Relaxed surfaces of Ti2O20Ba17Cs2 (P4mm)

Miller indices refer to the conventional cell with roughly a = 5.5 Å, c = 32.1 Å. A slab's termination, or an adsorbate's site, needn't be the most stable one. Unless it was free, the lattice is the bulk crystal's, which may come from another functional.

A (001) slab (17 Ba, 2 Cs, 20 O and 2 Ti atoms), relaxed in r2SCAN+rVV10 with the first 34 atoms held:
41
Lattice="5.5428 0 0 0 5.5428 0 0 0 46.1787" pbc="T T F"
O 2.771 0 14.12
O 0 2.771 14.12
Ba 0 0 14.155
Ba 2.771 2.771 14.215
O 0 0 16.903
Ba 2.771 0 16.933
Ba 0 2.771 16.933
O 2.771 2.771 16.997
Ba 0 0 19.712
O 2.771 0 19.672
O 0 2.771 19.672
Ba 2.771 2.771 19.721
Ti 2.771 0 21.661
O 1.381 1.381 21.679
O 4.161 1.381 21.679
Ti 0 2.771 21.661
O 1.381 4.161 21.679
O 4.161 4.161 21.679
Ba 0 0 23.604
Ba 2.771 2.771 23.605
O 2.771 0 23.708
O 0 2.771 23.708
Ba 2.771 0 26.365
Ba 0 2.771 26.365
O 2.771 2.771 26.354
O 0 0 26.577
Ba 0 0 29.139
Ba 2.771 2.771 29.107
O 2.771 0 29.281
O 0 2.771 29.281
O 2.771 2.771 31.608
Ba 2.771 0 31.909
Ba 0 2.771 31.909
O 0 0 32.427
Cs 0 0 8.121
O 0 0 11.437
Ba 2.771 0 11.462
Ba 0 2.771 11.462
O 2.771 2.771 11.697
Ba 0 0 34.877
Cs 2.771 2.771 38.132

A (201) slab (68 Ba, 8 Cs, 80 O and 8 Ti atoms), relaxed in r2SCAN+rVV10 with the first 67 atoms held:
164
Lattice="5.5428 0 0 0 66.882 0 0 0 27.4362" pbc="T T F"
O 0 25.431 11.711
Ba 2.771 25.526 11.719
Ba 0 58.907 11.714
O 2.771 58.872 11.711
Ba 0 28.234 11.944
O 2.771 28.298 11.949
O 0 61.646 11.941
Ba 2.771 61.675 11.944
O 0 30.965 12.171
Ba 2.771 31.013 12.175
Ba 0 64.446 12.174
O 2.771 64.406 12.171
Ti 0 32.946 12.336
Ti 2.771 66.387 12.336
Ba 0 1.442 12.497
O 2.771 1.546 12.505
Ba 2.771 34.884 12.497
O 0 34.987 12.505
Ba 2.771 4.193 12.726
O 0 4.404 12.743
Ba 0 37.634 12.726
O 2.771 37.623 12.725
Ba 0 6.957 12.955
O 2.771 7.1 12.967
Ba 2.771 40.367 12.953
O 0 40.541 12.967
Ba 2.771 9.718 13.185
O 0 10.235 13.228
O 2.771 42.859 13.16
Ba 0 43.159 13.185
Ba 0 12.666 13.43
O 1.381 32.849 13.722
O 4.161 32.849 13.722
Cs 2.771 49.218 13.689
O 1.381 66.291 13.714
O 4.161 66.291 13.714
Cs 0 19.292 13.981
O 0 22.546 14.252
Ba 2.771 22.552 14.252
Ba 0 55.993 14.252
O 2.771 56.226 14.272
Ba 0 25.237 14.476
O 2.771 25.201 14.473
O 0 58.642 14.473
Ba 2.771 58.738 14.48
O 0 27.975 14.703
Ba 2.771 28.005 14.706
Ba 0 61.446 14.706
O 2.771 61.51 14.711
O 2.771 30.735 14.933
Ba 0 30.775 14.936
O 0 64.176 14.933
Ba 2.771 64.225 14.937
Ti 2.771 32.716 15.098
Ti 0 66.157 15.098
Ba 2.771 1.213 15.259
O 0 1.316 15.267
Ba 0 34.653 15.259
O 2.771 34.757 15.267
Ba 0 3.963 15.487
O 2.771 3.952 15.486
Ba 2.771 37.404 15.487
O 0 37.616 15.505
Ba 2.771 6.696 15.715
O 0 6.87 15.729
Ba 0 40.169 15.717
O 2.771 40.311 15.729
Cs 5.536 20.633 7.459
O 4.346 33.323 8.373
O 4.023 66.757 8.356
Ba 5.515 56.632 8.777
Ba 2.771 23.201 8.865
O 5.528 23.191 8.959
Ba 5.542 25.771 8.964
O 2.939 56.811 9.038
Ba 2.77 59.255 8.979
O 2.753 25.814 9.106
O 0.033 59.235 9.117
Ba 2.782 28.467 9.231
Ba 5.536 61.911 9.248
Ba 0.023 31.197 9.329
O 2.656 31.311 9.323
Ba 2.763 64.651 9.321
O 5.46 28.483 9.397
O 2.911 61.993 9.413
O 0.127 64.737 9.355
Ti 3.004 33.2 9.54
Ti 5.329 66.642 9.554
O 0.119 1.71 9.702
Ba 2.764 1.748 9.666
Ba 0.024 35.178 9.687
O 2.659 35.152 9.666
Ba 5.536 45.843 9.915
Ba 5.537 4.457 10.007
Ba 2.774 37.868 10.018
O 2.949 4.403 10.19
Ba 2.778 7.135 10.214
O 5.493 38.037 10.18
Ba 5.539 40.577 10.196
O 2.748 40.62 10.337
O 0.075 7.228 10.386
Ba 5.486 9.833 10.416
Cs 2.767 15.953 10.414
Ba 2.766 43.176 10.624
O 5.536 43.586 10.643
O 3.068 9.524 10.753
O 1.243 33.1 10.853
O 1.528 66.537 10.869
O 4.08 33.077 11.019
Cs 5.542 53.005 10.967
O 4.239 66.515 11.024
O 2.78 23.017 11.329
O 0.031 56.198 11.252
Ba 5.542 22.757 11.479
Ba 2.78 56.218 11.479
Ba 2.772 42.94 15.932
Ba 5.541 9.526 15.97
O 2.821 9.186 16.107
O 0.018 43.465 16.118
Ba 0.002 45.864 16.216
O 1.309 32.622 16.412
O 1.464 66.063 16.416
O 4.021 32.614 16.571
O 4.302 66.05 16.581
O 2.935 22.704 16.709
O 0.04 55.949 16.741
Ba 2.77 55.922 16.823
Ba 5.497 22.468 16.904
Cs 2.779 14.833 17.113
O 0.011 25.057 17.092
O 2.793 58.504 17.1
Ba 2.769 25.112 17.237
Ba 0.003 58.502 17.244
O 2.693 27.865 17.257
O 0.093 61.224 17.258
Ba 0.011 27.789 17.395
Ba 2.761 61.219 17.409
Cs 0.017 52.897 17.586
Ba 2.791 30.5 17.778
O 5.431 30.57 17.75
Ba 5.519 63.925 17.764
O 2.886 64.012 17.78
Ti 0.224 32.499 17.882
Ti 2.537 65.929 17.897
O 2.716 37.172 18.02
O 2.89 0.966 18.11
Ba 5.52 1.031 18.086
O 0.054 3.878 18.056
O 5.44 34.437 18.064
Ba 2.795 34.48 18.104
Ba 2.768 3.734 18.205
Ba 0.016 37.224 18.208
O 2.795 6.417 18.33
O 0.039 39.963 18.289
O 3.041 42.332 18.334
Ba 2.773 39.898 18.444
Ba 0.004 6.422 18.46
Ba 2.782 8.991 18.557
O 0.016 9.313 18.635
Ba 5.473 42.596 18.706
O 1.528 32.4 19.083
O 1.195 65.838 19.064
Cs 2.773 47.891 19.899
Ba 0.014 11.207 20.026

A (100) slab (34 Ba, 4 Cs, 40 O and 4 Ti atoms), relaxed in r2SCAN+rVV10 with the first 39 atoms held:
82
Lattice="5.5428 0 0 0 33.3259 0 0 0 27.4656" pbc="T T F"
Ba 2.771 1.909 12.343
O 0 2.012 12.343
Ba 0 4.669 12.343
O 2.771 4.657 12.343
Ba 2.771 7.41 12.343
O 0 7.585 12.343
O 2.771 9.911 12.343
Ba 0 10.213 12.343
Cs 2.771 16.292 12.343
Ba 0 23.091 12.343
O 2.771 23.325 12.343
O 0 25.749 12.343
Ba 2.771 25.845 12.343
Ba 0 28.562 12.343
O 2.771 28.626 12.343
O 0 31.302 12.343
Ba 2.771 31.351 12.343
Ti 0 33.29 12.343
O 1.381 33.308 13.733
O 4.161 33.308 13.733
Ba 0 1.908 15.114
O 2.771 2.012 15.114
Ba 2.771 4.669 15.114
O 0 4.881 15.114
Ba 0 7.442 15.114
O 2.771 7.585 15.114
Ba 2.771 10.213 15.114
O 0 10.731 15.114
Ba 0 13.171 15.114
Cs 0 19.82 15.114
O 0 23.085 15.114
Ba 2.771 23.091 15.114
O 2.771 25.749 15.114
Ba 0 25.785 15.114
O 0 28.532 15.114
Ba 2.771 28.562 15.114
Ba 0 31.342 15.114
O 2.771 31.302 15.114
Ti 2.771 33.29 15.114
O 4.344 0.002 8.364
Cs 5.528 20.576 8.508
Ba 5.536 12.553 8.781
O 2.658 1.932 9.496
Ba 0.023 1.967 9.516
Ba 0.023 31.294 9.493
O 2.657 31.398 9.483
Ti 3.004 33.307 9.537
Ba 2.774 4.677 9.626
Ba 5.539 7.392 9.579
Ba 5.541 25.854 9.556
Ba 2.782 28.562 9.628
O 2.747 7.435 9.713
O 5.534 10.393 9.733
O 2.749 25.866 9.716
O 5.492 4.849 9.772
Ba 2.766 10.008 9.796
Ba 2.772 23.261 9.779
O 5.504 23.286 9.798
O 5.45 28.585 9.781
O 1.242 33.318 10.851
O 4.079 33.31 11.02
O 1.31 33.307 16.432
O 4.022 33.314 16.591
O 3.059 9.81 17.556
O 2.959 23.457 17.584
O 2.72 4.652 17.658
O 0.048 7.474 17.697
O 0.015 25.838 17.736
O 2.699 28.648 17.668
Ba 0.018 4.707 17.841
Ba 5.496 23.231 17.768
Ba 0.012 28.566 17.811
O 5.442 1.935 17.924
Ba 2.775 7.389 17.865
Ba 5.476 10.095 17.885
Ba 2.771 25.891 17.877
O 5.431 31.38 17.938
Ti 0.224 33.307 17.907
Ba 2.796 1.972 17.963
Ba 2.792 31.305 17.971
Cs 2.77 15.955 18.351
O 1.526 33.313 19.113

A (001) slab (17 Ba, 2 Cs, 20 O and 2 Ti atoms), relaxed in r2SCAN+rVV10 with the first 31 atoms held:
41
Lattice="5.5428 0 0 0 5.5428 0 0 0 46.441" pbc="T T F"
O 0 0 13.638
Ba 2.771 0 13.668
Ba 0 2.771 13.668
O 2.771 2.771 13.732
Ba 0 0 16.447
O 2.771 0 16.408
O 0 2.771 16.408
Ba 2.771 2.771 16.456
Ti 2.771 0 18.396
O 1.381 1.381 18.414
O 4.161 1.381 18.414
Ti 0 2.771 18.396
O 1.381 4.161 18.414
O 4.161 4.161 18.414
Ba 0 0 20.339
Ba 2.771 2.771 20.34
O 2.771 0 20.443
O 0 2.771 20.443
Ba 2.771 0 23.1
Ba 0 2.771 23.1
O 2.771 2.771 23.089
O 0 0 23.312
Ba 2.771 2.771 25.842
Ba 0 0 25.874
O 2.771 0 26.016
O 0 2.771 26.016
O 2.771 2.771 28.343
Ba 2.771 0 28.644
Ba 0 2.771 28.644
O 0 0 29.162
Ba 0 0 31.602
Ba 2.771 0 8.196
Ba 0 2.771 8.196
O 0 0 8.322
O 2.771 2.771 8.354
O 2.771 0 10.845
O 0 2.771 10.845
Ba 0 0 10.907
Ba 2.771 2.771 10.923
Cs 2.771 2.771 34.749
Cs 0 0 38.57

A (111) slab (51 Ba, 6 Cs, 60 O and 6 Ti atoms), relaxed in r2SCAN+rVV10 with the first 49 atoms held:
123
Lattice="7.8387 0 0 3.9193 33.5556 0 0 0 28.4644" pbc="T T F"
Ba 5.879 22.246 12.083
Ba 9.798 22.246 12.083
Ba 3.919 6.444 12.197
Ba 7.839 6.476 12.201
O 5.879 24.886 12.393
O 9.798 24.886 12.393
O 3.919 8.928 12.489
O 7.839 9.742 12.585
Ba 5.879 27.68 12.722
Ba 9.798 27.68 12.722
Ba 7.839 12.165 12.87
O 5.879 30.401 13.042
O 9.798 30.401 13.042
Cs 3.919 15.265 13.235
O 3.919 32.395 13.27
Ti 5.879 32.376 13.274
O 7.839 32.393 13.282
Ti 9.798 32.376 13.274
O 1.96 0.854 13.513
O 5.879 0.854 13.513
Cs 7.839 18.768 13.647
Ba 1.96 3.492 13.823
Ba 5.879 3.492 13.823
O 7.839 22.011 14.028
O 3.919 22.25 14.056
O 1.96 6.389 14.164
O 5.879 6.389 14.164
Ba 7.839 24.693 14.343
Ba 3.919 24.752 14.35
Ba 1.96 8.998 14.471
Ba 5.879 8.998 14.471
O 7.839 27.421 14.664
O 3.919 27.515 14.675
Ba 3.919 30.221 14.994
Ba 7.839 30.212 14.993
O 5.885 32.165 15.222
O 9.792 32.165 15.222
Ba 3.919 0.521 15.447
Ba 7.839 0.522 15.447
O 7.839 3.252 15.768
O 3.919 3.474 15.794
Ba 5.879 21.788 15.975
Ba 9.798 21.788 15.975
Ba 3.919 6.018 16.094
Ba 7.839 5.986 16.09
O 5.879 24.429 16.286
O 9.798 24.429 16.286
O 7.839 8.47 16.382
O 3.919 9.284 16.478
Ba 5.921 23.218 8.313
Ba 9.757 23.218 8.313
Ba 5.874 28.268 8.818
Ba 9.804 28.268 8.818
Ba 3.919 12.461 8.946
O 5.877 25.573 8.862
O 9.8 25.573 8.862
Cs 7.839 15.839 9.074
Cs 3.919 19.503 9.109
O 5.875 30.922 9.176
O 9.803 30.922 9.176
O 3.919 32.887 9.278
O 7.839 32.89 9.274
O 3.919 10.295 9.437
Ti 5.876 32.875 9.423
Ti 9.801 32.875 9.423
O 1.95 1.261 9.656
O 5.889 1.261 9.656
O 3.919 22.653 9.86
Ba 1.956 3.994 9.967
Ba 5.882 3.994 9.967
O 7.839 22.878 9.952
Ba 3.919 25.347 10.517
O 3.919 28.033 10.534
O 7.839 28.091 10.488
O 1.927 6.56 10.573
O 5.911 6.56 10.573
Ba 2.064 9.144 10.589
Ba 5.775 9.144 10.589
Ba 7.839 25.411 10.554
Ba 3.919 30.74 10.97
Ba 7.839 30.748 10.964
O 5.875 32.639 11.296
O 9.802 32.639 11.296
Ba 3.919 1.003 11.424
Ba 7.839 1.01 11.435
O 3.919 3.727 11.626
O 7.839 3.833 11.728
Ba 5.89 27.258 16.642
Ba 9.787 27.258 16.642
Ba 3.919 11.661 16.711
O 5.879 29.945 17.077
O 9.799 29.945 17.077
O 3.919 31.924 17.25
O 7.839 31.926 17.247
Ti 5.88 31.888 17.35
Ti 9.798 31.888 17.35
O 1.962 0.334 17.549
O 5.876 0.334 17.549
O 7.839 22.117 17.467
Cs 7.839 14.735 17.606
Ba 1.966 2.967 17.669
Ba 5.872 2.967 17.669
O 3.919 22.02 17.669
Ba 7.839 24.334 18.103
Ba 3.919 24.392 18.069
O 1.811 5.728 18.234
O 6.028 5.728 18.234
O 3.919 27.224 18.229
O 7.839 27.298 18.235
Ba 1.925 8.487 18.383
Ba 5.913 8.487 18.383
Ba 3.919 29.646 18.898
Ba 7.839 29.676 18.926
O 3.919 2.752 19.247
O 5.872 31.696 19.227
O 9.805 31.696 19.227
O 7.839 2.738 19.338
O 3.919 7.739 19.336
Cs 3.919 19.95 19.289
Ba 7.839 0.1 19.374
Ba 3.919 0.15 19.373
Ba 7.839 5.053 19.931
Ba 3.919 5.384 19.878
